Relaxed structures from a DFT study of CH3CH2CH2CH adsorbed on Si-terminated C49-TiSi2(021) (axes a < c < b)

They can include metastable forms and reference structures, such as a clean host or a free molecule. Learned potentials proposed many of the starting structures, and made any amorphous part.

A slab (C4H8Si60Ti30), relaxed in rev-vdW-DF2 with the first 50 atoms held:
102
Lattice="11.7086 0 0 -1.6479 11.592 0 0 0 27.5" pbc="T T F"
Si 1.822 2.099 6
Si 10.859 4.418 6
Si 8.188 6.736 6
Si 5.517 9.055 6
Si 2.845 11.373 6
Si 8.806 2.053 6.371
Si 6.135 4.371 6.371
Si 3.464 6.689 6.371
Si 0.793 9.008 6.371
Si 9.83 11.326 6.371
Ti 7.108 0.096 7.026
Ti 4.437 2.414 7.026
Ti 1.766 4.732 7.026
Ti -0.906 7.051 7.026
Ti 8.132 9.369 7.026
Ti 11.299 2.226 7.299
Ti 8.627 4.544 7.299
Ti 5.956 6.863 7.299
Ti 3.285 9.181 7.299
Ti 0.614 11.499 7.299
Si 9.6 0.269 7.954
Si 6.929 2.587 7.954
Si 4.258 4.906 7.954
Si 1.586 7.224 7.954
Si -1.085 9.543 7.954
Si 4.876 0.222 8.325
Si 2.205 2.541 8.325
Si -0.466 4.859 8.325
Si 8.571 7.177 8.325
Si 5.9 9.496 8.325
Si 0.732 0.844 9.162
Si 9.77 3.162 9.162
Si 7.098 5.481 9.162
Si 4.427 7.799 9.162
Si 1.756 10.117 9.162
Si 7.717 0.797 9.533
Si 5.045 3.115 9.533
Si 2.374 5.434 9.533
Si -0.297 7.752 9.533
Si 8.74 10.07 9.533
Ti 3.347 1.158 10.188
Ti 0.676 3.477 10.188
Ti 9.713 5.795 10.188
Ti 7.042 8.114 10.188
Ti 4.371 10.432 10.188
Ti 10.209 0.97 10.46
Ti 7.538 3.289 10.46
Ti 4.866 5.607 10.46
Ti 2.195 7.926 10.46
Ti -0.476 10.244 10.46
Si 5.847 1.338 11.135
Si 3.177 3.66 11.147
Si 0.501 5.977 11.133
Si 9.536 8.294 11.136
Si 6.869 10.608 11.137
Si 1.118 1.288 11.484
Si 10.18 3.641 11.504
Si 7.509 5.959 11.512
Si 4.843 8.274 11.513
Si 2.174 10.59 11.505
Si 8.709 1.946 12.321
Si 6.034 4.272 12.338
Si 3.38 6.575 12.335
Si 0.701 8.895 12.32
Si 9.727 11.208 12.334
Si 3.925 1.818 12.802
Si 1.248 4.154 12.798
Si 10.291 6.47 12.799
Si 7.62 8.78 12.82
Si 4.954 11.101 12.805
Ti 11.237 2.179 13.319
Ti 8.59 4.492 13.317
Ti 5.909 6.809 13.343
Ti 3.239 9.134 13.323
Ti 0.573 11.423 13.313
Ti 6.467 2.049 13.609
Ti 1.116 6.689 13.607
Ti 10.159 9.006 13.615
Ti 7.488 11.325 13.614
Ti 3.776 4.352 13.747
Si 1.994 2.318 14.318
Si 4.811 0.111 14.363
Si -0.575 4.777 14.354
Si 8.5 7.078 14.37
Si 5.812 9.411 14.37
Si 8.891 2.154 14.637
Si 6.252 4.475 14.649
Si 3.547 6.81 14.645
Si 0.882 9.103 14.637
Si 9.93 11.439 14.65
C 2.976 3.301 15.541
H 3.83 2.676 15.856
H 1.59 4.743 16.382
C 2.316 3.99 16.73
H 0.759 2.554 17.155
H 3.095 4.548 17.285
H 2.897 1.277 17.502
C 1.602 3.028 17.694
C 2.507 1.949 18.283
H 1.152 3.622 18.508
H 3.371 2.397 18.799
H 1.965 1.329 19.011

A slab (C4H8Si60Ti30), relaxed in rev-vdW-DF2 with the first 50 atoms held:
102
Lattice="11.7086 0 0 -1.6479 11.592 0 0 0 27.5" pbc="T T F"
Si 1.822 2.099 6
Si 10.859 4.418 6
Si 8.188 6.736 6
Si 5.517 9.055 6
Si 2.845 11.373 6
Si 8.806 2.053 6.371
Si 6.135 4.371 6.371
Si 3.464 6.689 6.371
Si 0.793 9.008 6.371
Si 9.83 11.326 6.371
Ti 7.108 0.096 7.026
Ti 4.437 2.414 7.026
Ti 1.766 4.732 7.026
Ti -0.906 7.051 7.026
Ti 8.132 9.369 7.026
Ti 11.299 2.226 7.299
Ti 8.627 4.544 7.299
Ti 5.956 6.863 7.299
Ti 3.285 9.181 7.299
Ti 0.614 11.499 7.299
Si 9.6 0.269 7.954
Si 6.929 2.587 7.954
Si 4.258 4.906 7.954
Si 1.586 7.224 7.954
Si -1.085 9.543 7.954
Si 4.876 0.222 8.325
Si 2.205 2.541 8.325
Si -0.466 4.859 8.325
Si 8.571 7.177 8.325
Si 5.9 9.496 8.325
Si 0.732 0.844 9.162
Si 9.77 3.162 9.162
Si 7.098 5.481 9.162
Si 4.427 7.799 9.162
Si 1.756 10.117 9.162
Si 7.717 0.797 9.533
Si 5.045 3.115 9.533
Si 2.374 5.434 9.533
Si -0.297 7.752 9.533
Si 8.74 10.07 9.533
Ti 3.347 1.158 10.188
Ti 0.676 3.477 10.188
Ti 9.713 5.795 10.188
Ti 7.042 8.114 10.188
Ti 4.371 10.432 10.188
Ti 10.209 0.97 10.46
Ti 7.538 3.289 10.46
Ti 4.866 5.607 10.46
Ti 2.195 7.926 10.46
Ti -0.476 10.244 10.46
Si 5.845 1.335 11.137
Si 3.175 3.656 11.135
Si 0.506 5.979 11.146
Si 9.538 8.296 11.133
Si 6.864 10.613 11.136
Si 1.151 1.317 11.505
Si 10.155 3.606 11.484
Si 7.509 5.96 11.505
Si 4.838 8.278 11.512
Si 2.172 10.593 11.513
Si 8.704 1.934 12.334
Si 6.037 4.264 12.321
Si 3.363 6.591 12.338
Si 0.708 8.894 12.335
Si 9.739 11.213 12.32
Si 3.93 1.827 12.805
Si 1.254 4.137 12.802
Si 10.285 6.472 12.798
Si 7.62 8.789 12.799
Si 4.948 11.098 12.82
Ti 11.258 2.149 13.313
Ti 8.566 4.497 13.319
Ti 5.918 6.81 13.317
Ti 3.238 9.127 13.343
Ti 0.568 11.453 13.323
Ti 6.465 2.051 13.614
Ti 3.796 4.367 13.609
Ti 10.153 9.008 13.607
Ti 7.487 11.325 13.615
Ti 1.104 6.67 13.749
Si 11.032 4.637 14.316
Si 4.789 0.137 14.37
Si 2.139 2.43 14.363
Si 8.462 7.096 14.354
Si 5.828 9.397 14.37
Si 6.219 4.472 14.637
Si 3.58 6.793 14.649
Si 0.876 9.129 14.646
Si 9.919 11.422 14.637
Si 8.907 2.165 14.65
C 0.299 5.624 15.543
H 1.15 4.998 15.865
H 10.639 7.091 16.371
C -0.374 6.313 16.725
H 9.719 4.926 17.087
H 0.406 6.839 17.309
H 0.094 3.567 17.453
C 10.566 5.358 17.654
C -0.293 4.234 18.24
H 10.119 5.952 18.47
H 0.573 4.637 18.79
H 10.833 3.617 18.939

A slab (C4H8Si60Ti30), relaxed in rev-vdW-DF2 with the first 50 atoms held:
102
Lattice="11.7086 0 0 -1.6479 11.592 0 0 0 27.5" pbc="T T F"
Si 1.822 2.099 6
Si 10.859 4.418 6
Si 8.188 6.736 6
Si 5.517 9.055 6
Si 2.845 11.373 6
Si 8.806 2.053 6.371
Si 6.135 4.371 6.371
Si 3.464 6.689 6.371
Si 0.793 9.008 6.371
Si 9.83 11.326 6.371
Ti 7.108 0.096 7.026
Ti 4.437 2.414 7.026
Ti 1.766 4.732 7.026
Ti -0.906 7.051 7.026
Ti 8.132 9.369 7.026
Ti 11.299 2.226 7.299
Ti 8.627 4.544 7.299
Ti 5.956 6.863 7.299
Ti 3.285 9.181 7.299
Ti 0.614 11.499 7.299
Si 9.6 0.269 7.954
Si 6.929 2.587 7.954
Si 4.258 4.906 7.954
Si 1.586 7.224 7.954
Si -1.085 9.543 7.954
Si 4.876 0.222 8.325
Si 2.205 2.541 8.325
Si -0.466 4.859 8.325
Si 8.571 7.177 8.325
Si 5.9 9.496 8.325
Si 0.732 0.844 9.162
Si 9.77 3.162 9.162
Si 7.098 5.481 9.162
Si 4.427 7.799 9.162
Si 1.756 10.117 9.162
Si 7.717 0.797 9.533
Si 5.045 3.115 9.533
Si 2.374 5.434 9.533
Si -0.297 7.752 9.533
Si 8.74 10.07 9.533
Ti 3.347 1.158 10.188
Ti 0.676 3.477 10.188
Ti 9.713 5.795 10.188
Ti 7.042 8.114 10.188
Ti 4.371 10.432 10.188
Ti 10.209 0.97 10.46
Ti 7.538 3.289 10.46
Ti 4.866 5.607 10.46
Ti 2.195 7.926 10.46
Ti -0.476 10.244 10.46
Si 5.846 1.338 11.135
Si 3.177 3.659 11.147
Si 0.501 5.977 11.134
Si 9.536 8.294 11.136
Si 6.869 10.608 11.137
Si 1.119 1.289 11.485
Si 10.18 3.641 11.504
Si 7.509 5.959 11.512
Si 4.843 8.274 11.513
Si 2.174 10.59 11.504
Si 8.709 1.946 12.321
Si 6.034 4.272 12.337
Si 3.379 6.575 12.333
Si 0.701 8.894 12.321
Si 9.727 11.208 12.332
Si 3.924 1.818 12.802
Si 1.25 4.154 12.8
Si 10.291 6.471 12.799
Si 7.62 8.78 12.82
Si 4.955 11.101 12.804
Ti 11.238 2.18 13.319
Ti 8.589 4.492 13.316
Ti 5.908 6.809 13.343
Ti 3.239 9.135 13.321
Ti 0.573 11.422 13.312
Ti 6.468 2.049 13.609
Ti 1.117 6.687 13.608
Ti 10.159 9.006 13.615
Ti 7.489 11.325 13.614
Ti 3.777 4.351 13.744
Si 1.992 2.317 14.327
Si 4.811 0.11 14.361
Si -0.576 4.776 14.351
Si 8.5 7.078 14.37
Si 5.812 9.412 14.37
Si 8.892 2.154 14.638
Si 6.252 4.474 14.648
Si 3.546 6.814 14.641
Si 0.882 9.103 14.638
Si 9.929 11.437 14.647
C 2.981 3.279 15.553
H 3.846 2.662 15.858
H 1.442 4.515 16.461
C 2.382 4.011 16.748
H 1.438 1.274 17.007
H 3.074 4.817 17.053
H 0.142 2.437 17.372
C 1.091 2.015 17.744
C 2.13 3.111 17.97
H 3.086 2.656 18.283
H 0.876 1.473 18.676
H 1.805 3.757 18.804

A slab (C4H8Si60Ti30), relaxed in rev-vdW-DF2 with the first 50 atoms held:
102
Lattice="11.7086 0 0 -1.6479 11.592 0 0 0 27.5" pbc="T T F"
Si 1.822 2.099 6
Si 10.859 4.418 6
Si 8.188 6.736 6
Si 5.517 9.055 6
Si 2.845 11.373 6
Si 8.806 2.053 6.371
Si 6.135 4.371 6.371
Si 3.464 6.689 6.371
Si 0.793 9.008 6.371
Si 9.83 11.326 6.371
Ti 7.108 0.096 7.026
Ti 4.437 2.414 7.026
Ti 1.766 4.732 7.026
Ti -0.906 7.051 7.026
Ti 8.132 9.369 7.026
Ti 11.299 2.226 7.299
Ti 8.627 4.544 7.299
Ti 5.956 6.863 7.299
Ti 3.285 9.181 7.299
Ti 0.614 11.499 7.299
Si 9.6 0.269 7.954
Si 6.929 2.587 7.954
Si 4.258 4.906 7.954
Si 1.586 7.224 7.954
Si -1.085 9.543 7.954
Si 4.876 0.222 8.325
Si 2.205 2.541 8.325
Si -0.466 4.859 8.325
Si 8.571 7.177 8.325
Si 5.9 9.496 8.325
Si 0.732 0.844 9.162
Si 9.77 3.162 9.162
Si 7.098 5.481 9.162
Si 4.427 7.799 9.162
Si 1.756 10.117 9.162
Si 7.717 0.797 9.533
Si 5.045 3.115 9.533
Si 2.374 5.434 9.533
Si -0.297 7.752 9.533
Si 8.74 10.07 9.533
Ti 3.347 1.158 10.188
Ti 0.676 3.477 10.188
Ti 9.713 5.795 10.188
Ti 7.042 8.114 10.188
Ti 4.371 10.432 10.188
Ti 10.209 0.97 10.46
Ti 7.538 3.289 10.46
Ti 4.866 5.607 10.46
Ti 2.195 7.926 10.46
Ti -0.476 10.244 10.46
Si 5.844 1.338 11.137
Si 3.172 3.658 11.135
Si 0.504 5.975 11.136
Si 9.536 8.294 11.135
Si 6.87 10.61 11.139
Si 1.147 1.315 11.502
Si 10.182 3.636 11.521
Si 7.509 5.962 11.503
Si 4.844 8.273 11.513
Si 2.164 10.594 11.508
Si 8.714 1.94 12.338
Si 6.056 4.25 12.338
Si 3.375 6.575 12.325
Si 0.69 8.905 12.324
Si 9.717 11.232 12.338
Si 3.939 1.834 12.801
Si 1.266 4.155 12.821
Si 10.301 6.482 12.808
Si 7.615 8.781 12.815
Si 4.931 11.073 12.763
Ti 11.292 2.174 13.331
Ti 8.578 4.539 13.322
Ti 5.915 6.795 13.326
Ti 3.225 9.117 13.325
Ti 0.563 11.454 13.323
Ti 6.489 1.988 13.641
Ti 3.809 4.362 13.616
Ti 1.131 6.7 13.613
Ti 10.142 9.027 13.62
Ti 7.417 11.348 13.666
Si 4.726 0.087 14.308
Si 5.786 9.36 14.329
Si 2.143 2.447 14.359
Si -0.529 4.806 14.379
Si 8.493 7.09 14.357
Si 3.561 6.777 14.641
Si 0.858 9.112 14.64
Si 9.066 2.342 14.679
Si 6.259 4.431 14.658
Si 9.888 11.459 14.654
H 6.934 0.969 15.309
C 8.078 0.935 15.352
C 8.326 0.455 16.789
H 9.413 0.329 16.946
H 6.234 11.042 16.899
H 8.287 3.352 17.091
H 6.669 1.518 17.688
C 7.749 1.377 17.877
C 8.437 2.734 17.992
H 9.523 2.62 18.143
H 7.827 0.846 18.841
H 8.039 3.308 18.841

A slab (C4H8Si60Ti30), relaxed in rev-vdW-DF2 with the first 50 atoms held:
102
Lattice="11.7086 0 0 -1.6479 11.592 0 0 0 27.5" pbc="T T F"
Si 1.822 2.099 6
Si 10.859 4.418 6
Si 8.188 6.736 6
Si 5.517 9.055 6
Si 2.845 11.373 6
Si 8.806 2.053 6.371
Si 6.135 4.371 6.371
Si 3.464 6.689 6.371
Si 0.793 9.008 6.371
Si 9.83 11.326 6.371
Ti 7.108 0.096 7.026
Ti 4.437 2.414 7.026
Ti 1.766 4.732 7.026
Ti -0.906 7.051 7.026
Ti 8.132 9.369 7.026
Ti 11.299 2.226 7.299
Ti 8.627 4.544 7.299
Ti 5.956 6.863 7.299
Ti 3.285 9.181 7.299
Ti 0.614 11.499 7.299
Si 9.6 0.269 7.954
Si 6.929 2.587 7.954
Si 4.258 4.906 7.954
Si 1.586 7.224 7.954
Si -1.085 9.543 7.954
Si 4.876 0.222 8.325
Si 2.205 2.541 8.325
Si -0.466 4.859 8.325
Si 8.571 7.177 8.325
Si 5.9 9.496 8.325
Si 0.732 0.844 9.162
Si 9.77 3.162 9.162
Si 7.098 5.481 9.162
Si 4.427 7.799 9.162
Si 1.756 10.117 9.162
Si 7.717 0.797 9.533
Si 5.045 3.115 9.533
Si 2.374 5.434 9.533
Si -0.297 7.752 9.533
Si 8.74 10.07 9.533
Ti 3.347 1.158 10.188
Ti 0.676 3.477 10.188
Ti 9.713 5.795 10.188
Ti 7.042 8.114 10.188
Ti 4.371 10.432 10.188
Ti 10.209 0.97 10.46
Ti 7.538 3.289 10.46
Ti 4.866 5.607 10.46
Ti 2.195 7.926 10.46
Ti -0.476 10.244 10.46
Si 5.846 1.334 11.136
Si 3.175 3.656 11.134
Si 0.505 5.979 11.147
Si 9.539 8.295 11.135
Si 6.865 10.612 11.137
Si 1.149 1.318 11.504
Si 10.155 3.607 11.485
Si 7.507 5.961 11.505
Si 4.839 8.277 11.513
Si 2.172 10.592 11.512
Si 8.704 1.935 12.334
Si 6.035 4.264 12.32
Si 3.363 6.59 12.335
Si 0.709 8.894 12.337
Si 9.738 11.214 12.321
Si 3.935 1.825 12.798
Si 1.264 4.139 12.8
Si 10.285 6.46 12.803
Si 7.622 8.786 12.803
Si 4.948 11.098 12.82
Ti 11.261 2.158 13.32
Ti 8.557 4.494 13.313
Ti 5.916 6.811 13.322
Ti 3.238 9.127 13.343
Ti 0.567 11.454 13.316
Ti 6.464 2.052 13.615
Ti 3.793 4.364 13.607
Ti 10.155 9.01 13.609
Ti 7.487 11.326 13.614
Ti 1.106 6.671 13.746
Si 11.049 4.62 14.322
Si 4.788 0.138 14.37
Si 2.139 2.418 14.351
Si 8.469 7.098 14.361
Si 5.828 9.397 14.37
Si 8.904 2.167 14.65
Si 6.216 4.472 14.637
Si 3.573 6.789 14.644
Si 0.878 9.138 14.648
Si 9.918 11.424 14.637
C 0.182 5.723 15.547
H -0.555 6.468 15.898
H 1.786 4.487 16.337
C 0.987 5.152 16.708
H -0.363 3.543 17.199
H 1.503 5.984 17.225
C 0.135 4.38 17.723
H -0.673 5.035 18.094
H 1.755 3.169 18.53
C 0.962 3.844 18.889
H 1.448 4.663 19.442
H 0.34 3.282 19.601
